Relaxed surfaces of Bi2Sb2SiO8 (Pcca)

Miller indices refer to the conventional cell with roughly a = 29.5 Å, b = 5.0 Å, c = 5.5 Å. A slab's termination, or an adsorbate's site, needn't be the most stable one. Unless it was free, the lattice is the bulk crystal's, which may come from another functional.

A (100) slab (8 Bi, 32 O, 8 Sb and 4 Si atoms), relaxed in r2SCAN with the first 34 atoms held:
52
Lattice="4.8714 0 0 0 5.5504 0 0 0 42.7791" pbc="T T F"
O 3.077 1.487 12.296
O 1.794 4.262 12.296
Bi 1.374 0.827 13.656
Bi 3.498 3.603 13.656
O 1.975 2.617 14.634
O 2.896 5.392 14.634
O 0.398 1.024 15.913
O 4.474 3.799 15.913
Sb 1.047 2.743 16.813
Sb 3.824 5.518 16.813
O 0 1.881 18.332
O 0 4.656 18.332
Sb 3.824 2.743 19.851
Sb 1.047 5.518 19.851
O 4.474 1.024 20.75
O 0.398 3.799 20.75
O 2.896 2.617 22.029
O 1.975 5.392 22.029
Bi 3.498 0.827 23.007
Bi 1.374 3.603 23.007
O 1.794 1.487 24.367
O 3.077 4.262 24.367
O 0 0 25.731
Si 0.945 1.388 25.731
O 0 2.775 25.731
Si 3.927 4.163 25.731
O 1.794 1.288 27.095
O 3.077 4.063 27.095
Bi 3.498 1.948 28.455
Bi 1.374 4.723 28.455
O 2.896 0.158 29.433
O 1.975 2.933 29.433
O 4.474 1.751 30.712
O 0.398 4.526 30.712
O 1.918 0.122 7.196
O 2.954 2.897 7.196
Bi 1.471 1.903 8.172
Bi 3.4 4.678 8.172
O 3.029 1.27 9.596
O 1.843 4.045 9.596
Si 3.924 1.385 10.928
O 4.871 2.773 10.909
Si 0.948 4.16 10.928
O 0.001 5.548 10.909
Sb 3.855 0.032 31.627
Sb 1.017 2.807 31.627
O 0.241 0.85 33.029
O 4.63 3.626 33.029
Sb 1.017 0.347 34.766
Sb 3.854 3.122 34.766
O 0.486 2.087 35.494
O 4.385 4.862 35.494

A (100) slab (16 Bi, 64 O, 16 Sb and 8 Si atoms), relaxed in r2SCAN with the first 76 atoms held:
104
Lattice="4.8714 0 0 0 11.1007 0 0 0 44.058" pbc="T T F"
Bi 1.374 1.948 11.906
Bi 3.498 4.723 11.906
Bi 1.374 7.498 11.906
Bi 3.498 10.273 11.906
O 3.077 1.288 13.266
O 1.794 4.063 13.266
O 3.077 6.838 13.266
O 1.794 9.614 13.266
O 0 0 14.629
Si 3.927 1.388 14.629
O 0 2.775 14.629
Si 0.945 4.163 14.629
O 0 5.55 14.629
Si 3.927 6.938 14.629
O 0 8.326 14.629
Si 0.945 9.713 14.629
O 3.077 1.487 15.993
O 1.794 4.262 15.993
O 3.077 7.038 15.993
O 1.794 9.813 15.993
Bi 1.374 0.827 17.353
Bi 3.498 3.603 17.353
Bi 1.374 6.378 17.353
Bi 3.498 9.153 17.353
O 1.975 2.617 18.332
O 2.896 5.392 18.332
O 1.975 8.167 18.332
O 2.896 10.943 18.332
O 0.398 1.024 19.611
O 4.474 3.799 19.611
O 0.398 6.574 19.611
O 4.474 9.35 19.611
Sb 1.047 2.743 20.51
Sb 3.824 5.518 20.51
Sb 1.047 8.293 20.51
Sb 3.824 11.069 20.51
O 0 1.881 22.029
O 0 4.656 22.029
O 0 7.431 22.029
O 0 10.207 22.029
Sb 3.824 2.743 23.548
Sb 1.047 5.518 23.548
Sb 3.824 8.293 23.548
Sb 1.047 11.069 23.548
O 4.474 1.024 24.447
O 0.398 3.799 24.447
O 4.474 6.574 24.447
O 0.398 9.35 24.447
O 2.896 2.617 25.726
O 1.975 5.392 25.726
O 2.896 8.167 25.726
O 1.975 10.943 25.726
Bi 3.498 0.827 26.705
Bi 1.374 3.603 26.705
Bi 3.498 6.378 26.705
Bi 1.374 9.153 26.705
O 1.794 1.487 28.065
O 3.077 4.262 28.065
O 1.794 7.038 28.065
O 3.077 9.813 28.065
O 0 0 29.428
Si 0.945 1.388 29.428
O 0 2.775 29.428
Si 3.927 4.163 29.428
O 0 5.55 29.428
Si 0.945 6.938 29.428
O 0 8.326 29.428
Si 3.927 9.713 29.428
O 1.794 1.288 30.792
O 3.077 4.063 30.792
O 1.794 6.838 30.792
O 3.077 9.614 30.792
Bi 3.498 1.948 32.152
Bi 1.374 4.723 32.152
Bi 3.498 7.498 32.152
Bi 1.374 10.273 32.152
O 0.238 1.247 7.79
Sb 0.899 10.887 8.931
Sb 3.926 2.326 9.004
Sb 3.783 7.891 9.109
Sb 0.941 5.296 9.216
O 4.127 9.839 9.366
O 0.805 7.598 9.647
O 0.518 3.418 9.811
O 3.954 5.676 9.814
O 4.667 0.961 10.282
O 1.94 0.056 10.951
O 2.972 2.897 10.978
O 3.115 8.212 10.998
O 1.656 5.515 11.095
O 3.216 11.065 32.963
O 1.756 2.662 33.06
O 2.931 5.607 33.107
O 1.899 8.448 33.08
O 0.205 6.512 33.776
O 0.918 0.125 34.244
O 4.353 8.968 34.247
O 4.066 2.048 34.411
O 0.744 4.289 34.692
Sb 3.93 10.846 34.842
Sb 1.088 2.34 34.949
Sb 3.973 5.337 35.127
Sb 0.946 7.876 35.054
O 4.633 6.797 36.268

A (210) slab (24 Bi, 96 O, 24 Sb and 12 Si atoms), relaxed in r2SCAN with the first 56 atoms held:
156
Lattice="5.5504 0 0 0 31.1603 0 0 0 28.3414" pbc="T T F"
O 0 14.057 11.857
O 2.775 14.057 11.857
O 0 29.637 11.857
O 2.775 29.637 11.857
Bi 3.603 11.04 12.31
Bi 1.948 26.621 12.31
O 5.392 9.923 12.576
O 0.158 25.503 12.576
Sb 5.518 4.39 12.701
Sb 0.032 19.97 12.701
Si 1.388 13.762 12.755
Si 4.163 29.342 12.755
O 3.799 3.333 13.037
O 1.751 18.913 13.037
O 1.487 12.201 13.135
O 4.063 27.781 13.135
O 2.617 9.635 13.451
O 2.933 25.215 13.451
Sb 2.743 7.276 13.651
Sb 2.807 22.856 13.651
O 1.024 3.084 13.792
O 4.526 18.664 13.792
Bi 0.827 0.635 14.013
O 1.288 14.791 13.988
Bi 4.723 16.215 14.013
O 4.262 30.371 13.988
O 1.881 5.505 14.171
O 4.656 5.505 14.171
O 0.894 21.086 14.171
O 3.669 21.086 14.171
Bi 0.827 10.376 14.328
Bi 4.723 25.956 14.328
O 4.262 11.8 14.354
O 1.288 27.38 14.354
O 1.024 7.927 14.549
O 4.526 23.507 14.549
Sb 2.743 3.735 14.691
Sb 2.807 19.315 14.691
O 2.617 1.376 14.891
O 2.933 16.956 14.891
O 4.063 14.39 15.207
O 1.487 29.97 15.207
O 3.799 7.678 15.305
O 1.751 23.258 15.305
Sb 5.518 6.621 15.64
Si 4.163 12.829 15.587
Sb 0.032 22.201 15.64
Si 1.388 28.409 15.587
O 5.392 1.088 15.766
O 0.158 16.668 15.766
Bi 1.948 15.551 16.031
Bi 3.603 31.131 16.031
O 0 12.534 16.484
O 2.775 12.534 16.484
O 0 28.114 16.484
O 2.775 28.114 16.484
Bi 3.969 12.762 7.633
Bi 1.582 28.342 7.633
O 0.177 11.643 7.789
O 5.374 27.223 7.789
O 2.142 0.874 7.875
O 3.408 16.454 7.875
Sb 0.008 6.001 8.007
Sb 5.543 21.582 8.007
O 3.912 4.941 8.317
O 2.864 11.172 8.328
O 1.639 20.521 8.317
O 2.686 26.753 8.328
O 2.223 14.014 8.54
O 3.328 29.594 8.54
Sb 2.942 8.761 8.86
Si 2.602 15.546 8.903
Sb 2.608 24.341 8.86
Si 2.948 31.126 8.903
Bi 0.736 2.239 9.14
O 1.038 4.659 9.068
Bi 4.814 17.82 9.14
O 4.513 20.239 9.068
O 4.843 7.308 9.294
O 0.708 22.888 9.294
O 2.01 7.03 9.38
O 3.541 22.61 9.38
Bi 1.24 11.894 9.473
Bi 4.31 27.475 9.473
O 4.244 0.629 9.62
O 1.306 16.209 9.62
O 1.257 9.559 9.832
O 4.388 12.98 9.849
O 4.294 25.139 9.832
O 1.162 28.56 9.849
Sb 2.793 5.179 9.926
Sb 2.757 20.759 9.926
O 2.543 2.909 10.15
O 3.008 18.49 10.15
O 3.849 15.549 10.167
O 1.702 31.129 10.167
O 3.927 9.288 10.55
O 1.624 24.868 10.55
Sb 0.115 8.304 10.901
Si 4.173 14.142 10.941
Sb 5.436 23.884 10.901
Si 1.378 29.722 10.941
O 5.476 2.467 11.211
O 0.075 18.047 11.211
Bi 3.58 1.617 11.459
Bi 1.971 17.197 11.459
Bi 3.85 9.51 17.045
Bi 1.7 25.091 17.045
Si 1.395 12.033 17.249
Si 4.156 27.613 17.249
Sb 0.078 2.841 17.362
O 5.506 8.185 17.365
O 1.595 10.456 17.434
Sb 5.472 18.421 17.362
O 0.044 23.765 17.365
O 3.956 26.037 17.434
O 3.9 1.861 17.706
O 1.65 17.441 17.706
O 2.883 8.17 18.267
O 2.667 23.75 18.267
O 1.17 1.632 18.513
Sb 3.076 5.782 18.515
O 4.381 17.212 18.513
Sb 2.474 21.362 18.515
O 1.015 12.684 18.721
Bi 4.691 14.871 18.69
O 4.536 28.265 18.721
Bi 0.859 30.451 18.69
O 4.806 10.477 18.939
O 0.745 26.058 18.939
O 4.942 3.87 18.961
O 0.608 19.45 18.961
O 2.152 4.031 19.136
Bi 1.003 8.718 19.072
O 3.399 19.611 19.136
Bi 4.547 24.298 19.072
O 1.318 6.414 19.349
O 4.232 21.994 19.349
Sb 2.923 2.124 19.437
O 3.959 12.902 19.43
O 2.76 15.32 19.363
Sb 2.628 17.705 19.437
O 1.592 28.482 19.43
O 2.791 30.9 19.363
Si 5.204 11.887 19.621
Si 0.346 27.467 19.621
O 4.19 6.128 20.093
O 1.36 21.709 20.093
Sb 0.281 4.994 20.323
Sb 5.269 20.574 20.323
O 0.186 14.984 20.475
O 5.364 30.564 20.475
Bi 1.852 13.756 20.715
Bi 3.698 29.336 20.715
O 0.444 11.929 21.003
O 5.106 27.509 21.003

A (310) slab (24 Bi, 96 O, 24 Sb and 12 Si atoms), relaxed in r2SCAN with the first 90 atoms held:
156
Lattice="5.5504 0 0 0 33.0093 0 0 0 30.2958" pbc="T T F"
O 0.158 10.993 11.494
O 0 6.8 11.626
O 2.775 6.8 11.626
Bi 1.948 9.85 11.601
O 1.288 21.797 11.598
Bi 3.603 3.749 11.652
O 4.262 24.811 11.655
O 5.392 2.606 11.758
Bi 0.827 26.217 11.88
O 1.751 17.583 11.962
O 1.024 28.673 12.004
Sb 0.032 16.489 12.146
Si 1.388 6.381 12.473
Sb 2.743 32.843 12.452
O 2.617 2.198 12.584
O 1.487 4.783 12.631
O 1.881 31.017 12.718
O 4.656 31.017 12.718
O 1.487 24.243 12.805
O 2.617 26.828 12.852
Si 1.388 22.644 12.963
Sb 2.743 29.192 12.985
Sb 0.032 12.536 13.291
O 1.024 0.353 13.432
O 1.751 11.442 13.475
Bi 0.827 2.809 13.557
O 5.392 26.42 13.678
O 4.262 4.214 13.782
O 1.288 7.228 13.839
Bi 1.948 19.175 13.836
O 0 22.226 13.81
O 2.775 22.226 13.81
Bi 3.603 25.276 13.785
O 0.158 18.032 13.942
O 3.799 0 14.146
Bi 4.723 8.634 14.064
O 4.526 11.09 14.188
Sb 5.518 31.916 14.33
Sb 2.807 15.26 14.636
Si 4.163 21.808 14.657
O 2.933 17.624 14.768
O 4.063 20.209 14.815
O 0.894 13.434 14.902
O 3.669 13.434 14.902
O 4.063 6.66 14.989
O 2.933 9.245 15.036
Si 4.163 5.061 15.147
Sb 2.807 11.609 15.169
Sb 5.518 27.962 15.475
O 4.526 15.779 15.616
Bi 4.723 18.235 15.741
O 3.799 26.868 15.659
O 0.158 8.837 15.862
Bi 3.603 1.592 16.02
O 0 4.643 15.994
O 2.775 4.643 15.994
Bi 1.948 7.693 15.969
O 1.288 19.641 15.966
O 4.262 22.654 16.023
O 5.392 0.449 16.126
Bi 0.827 24.06 16.248
O 1.751 15.427 16.33
O 1.024 26.516 16.372
Sb 0.032 14.333 16.514
Si 1.388 4.225 16.841
Sb 2.743 30.686 16.82
O 2.617 0.041 16.952
O 1.487 2.626 16.999
O 1.881 28.861 17.086
O 4.656 28.861 17.086
O 1.487 22.086 17.173
O 2.617 24.671 17.22
Si 1.388 20.487 17.331
Sb 2.743 27.035 17.353
Sb 0.032 10.379 17.659
O 1.751 9.285 17.843
O 1.024 31.205 17.8
Bi 0.827 0.652 17.925
O 5.392 24.263 18.046
O 4.262 2.058 18.15
O 1.288 5.071 18.207
Bi 1.948 17.019 18.204
O 0 20.069 18.178
O 2.775 20.069 18.178
Bi 3.603 23.12 18.153
O 0.158 15.875 18.31
Bi 4.723 6.477 18.432
O 3.799 30.853 18.514
O 4.526 8.933 18.556
Sb 5.518 29.759 18.698
Bi 0.92 27.731 7.388
O 1.344 25.748 7.664
O 1.195 23.029 8.066
O 2.724 28.367 8.158
Si 1.155 24.473 8.67
O 1.617 13.643 8.968
Sb 5.467 14.713 8.976
O 5.511 28 9.22
O 4.163 6.254 9.407
Bi 1.873 21.261 9.357
O 5.206 24.72 9.377
O 0.074 20.202 9.51
Bi 4.68 10.737 9.669
O 4.444 13.127 9.732
O 2.484 24.66 9.722
Bi 3.599 27.396 9.767
Sb 2.807 17.581 10.248
O 2.756 11.211 10.312
O 3.667 15.524 10.35
Si 3.958 24.037 10.271
O 3.905 22.447 10.352
O 0.827 15.568 10.515
O 4.052 8.802 10.622
Sb 2.687 13.797 10.607
O 2.865 19.66 10.559
Si 4.165 7.104 10.69
O 4.559 17.895 11.221
O 3.808 29.1 11.211
Sb 0.055 30.214 11.191
Bi 4.71 20.422 11.304
Si 4.164 19.8 19.123
Sb 2.685 13.039 19.206
O 2.884 7.161 19.287
O 0.823 11.285 19.298
O 4.059 18.111 19.261
Si 3.96 2.821 19.537
O 3.931 4.415 19.454
O 3.678 11.328 19.49
O 2.76 15.666 19.49
Sb 2.794 9.226 19.565
Sb 0.018 25.768 19.737
O 2.474 2.199 20.028
O 3.782 24.909 19.998
Bi 3.587 32.532 20.042
O 4.437 13.738 20.081
Bi 4.683 16.117 20.143
O 0.112 6.688 20.213
O 4.147 20.753 20.339
O 5.182 2.097 20.437
Bi 1.848 5.506 20.402
O 5.462 31.706 20.47
Sb 5.454 12.142 20.834
O 1.607 13.219 20.834
O 1.095 24.504 20.77
Si 1.166 2.263 21.135
Sb 2.924 28.64 21.378
O 4.87 26.818 21.452
O 2.741 31.315 21.489
Sb 2.759 24.953 21.7
O 1.228 3.687 21.792
O 2.122 26.844 21.826
O 1.388 0.849 21.922
O 1.169 29.234 22.198
Bi 0.899 31.815 22.324
Sb 0.113 27.719 23.009
O 4.022 28.869 22.972

A (510) slab (24 Bi, 96 O, 24 Sb and 12 Si atoms), relaxed in r2SCAN with the first 81 atoms held:
156
Lattice="5.5504 0 0 0 38.3314 0 0 0 28.8998" pbc="T T F"
O 2.933 3.745 11.479
O 4.262 19.672 11.734
O 1.024 30.688 11.652
O 1.487 35.184 11.881
Bi 1.948 2.022 12.033
Sb 2.807 6.016 12.146
Si 1.388 36.777 12.092
O 0.158 3.159 12.19
Sb 5.518 29.075 12.196
O 0.894 7.855 12.303
O 3.669 7.855 12.303
Bi 0.827 20.989 12.273
O 3.799 23.858 12.34
O 3.799 30.183 12.266
Bi 0.827 33.051 12.333
O 0.158 12.55 12.416
Sb 5.518 24.965 12.41
Sb 2.807 9.693 12.459
Si 1.388 17.264 12.514
Bi 1.948 13.688 12.573
O 1.487 18.857 12.724
O 4.262 34.369 12.872
O 1.024 23.352 12.954
O 2.933 11.965 13.127
O 0 16.664 13.243
O 2.775 16.664 13.243
O 2.617 21.363 13.359
O 4.526 9.975 13.533
O 1.288 37.29 13.614
O 4.063 14.471 13.762
Bi 3.603 19.64 13.913
Si 4.163 16.063 13.973
Sb 2.743 23.634 14.027
Sb 0.032 8.362 14.077
O 1.751 9.469 14.147
O 5.392 20.777 14.071
Bi 4.723 0.276 14.154
O 1.751 3.145 14.221
Bi 4.723 12.338 14.213
O 1.881 25.473 14.184
O 4.656 25.473 14.184
Sb 0.032 4.252 14.291
Sb 2.743 27.311 14.34
O 5.392 30.168 14.297
Si 4.163 34.882 14.395
Bi 3.603 31.306 14.454
O 4.063 36.475 14.605
O 4.526 2.639 14.835
O 1.288 13.655 14.753
O 2.617 29.583 15.008
O 0 34.282 15.124
O 2.775 34.282 15.124
O 2.933 0.649 15.24
O 1.024 27.593 15.413
O 4.262 16.577 15.495
O 1.487 32.089 15.643
Bi 1.948 37.258 15.794
Sb 2.807 2.921 15.908
Si 1.388 33.681 15.854
O 0.158 0.064 15.951
Bi 0.827 17.894 16.035
Sb 5.518 25.98 15.958
O 3.799 27.087 16.028
O 0.894 4.759 16.064
O 3.669 4.759 16.064
O 3.799 20.763 16.101
Bi 0.827 29.956 16.094
Sb 2.807 6.598 16.221
O 0.158 9.455 16.177
Sb 5.518 21.87 16.171
Bi 1.948 10.592 16.335
Si 1.388 14.168 16.275
O 1.487 15.761 16.486
O 4.262 31.273 16.634
O 1.024 20.257 16.716
O 2.933 8.869 16.889
O 0 13.568 17.005
O 2.775 13.568 17.005
O 2.617 18.267 17.121
O 4.526 6.879 17.294
O 1.288 34.195 17.376
O 1.326 18.574 7.963
O 1.317 21.419 8.116
Bi 0.891 23.459 8.316
O 3.766 27.021 8.471
O 5.514 15.491 8.731
Sb 5.494 27.971 8.685
Bi 1.846 16.401 8.782
Si 1.202 19.912 8.769
O 2.724 23.836 9.209
O 0.982 26.332 9.182
O 4.102 37.033 9.313
O 5.236 19.985 9.497
O 2.535 19.953 9.841
O 2.772 14.758 9.956
O 3.881 17.597 9.991
Sb 2.71 26.767 10.112
Si 3.975 19.17 10.222
O 5.49 23.262 10.188
Bi 4.664 3.332 10.401
O 1.907 28.548 10.414
O 4.718 28.538 10.41
O 1.754 6.209 10.475
Bi 4.601 15.54 10.546
Bi 3.582 22.47 10.498
Sb 0.097 7.282 10.594
Sb 2.741 30.544 10.588
O 5.338 33.183 10.584
Si 4.151 37.862 10.616
O 3.996 1.241 10.67
Bi 3.694 34.456 10.735
O 1.243 16.882 10.965
O 4.547 5.686 11.104
O 2.611 32.656 11.204
O 0.054 37.563 11.443
O 2.808 37.509 11.586
O 4.008 11.347 17.515
Bi 3.686 16.475 17.592
Sb 0.11 5.306 17.794
Si 4.161 13.038 17.838
O 5.315 17.772 17.772
Sb 2.747 20.367 17.782
O 1.731 6.435 17.874
Bi 4.664 9.275 17.961
O 4.726 22.361 17.972
Bi 3.538 28.277 17.964
O 1.901 22.359 18.099
O 5.415 27.332 18.118
Bi 4.597 35.34 18.093
O 1.532 38.008 18.105
Sb 5.507 0.944 18.224
Sb 2.81 24.136 18.243
Si 3.975 31.591 18.19
O 4.29 37.736 18.364
O 2.464 30.92 18.493
O 4.003 33.13 18.6
O 5.187 30.623 18.858
O 2.708 26.682 18.997
O 3.256 1.66 19.208
O 1.056 24.578 19.198
O 4.177 13.496 19.303
O 2.896 35.794 19.292
Si 1.176 30.63 19.598
Bi 1.745 33.956 19.629
Sb 0.032 22.902 19.667
Sb 2.744 37.881 19.678
O 0.116 35.251 19.807
O 3.881 23.938 19.878
Bi 0.874 26.98 19.93
O 1.474 29.047 19.897
Sb 3.005 3.339 20.13
O 0.382 0.82 20.205
O 1.2 31.772 20.661
O 4.777 3.391 20.978
O 1.998 2.693 21.688
Sb 0.212 1.899 21.812
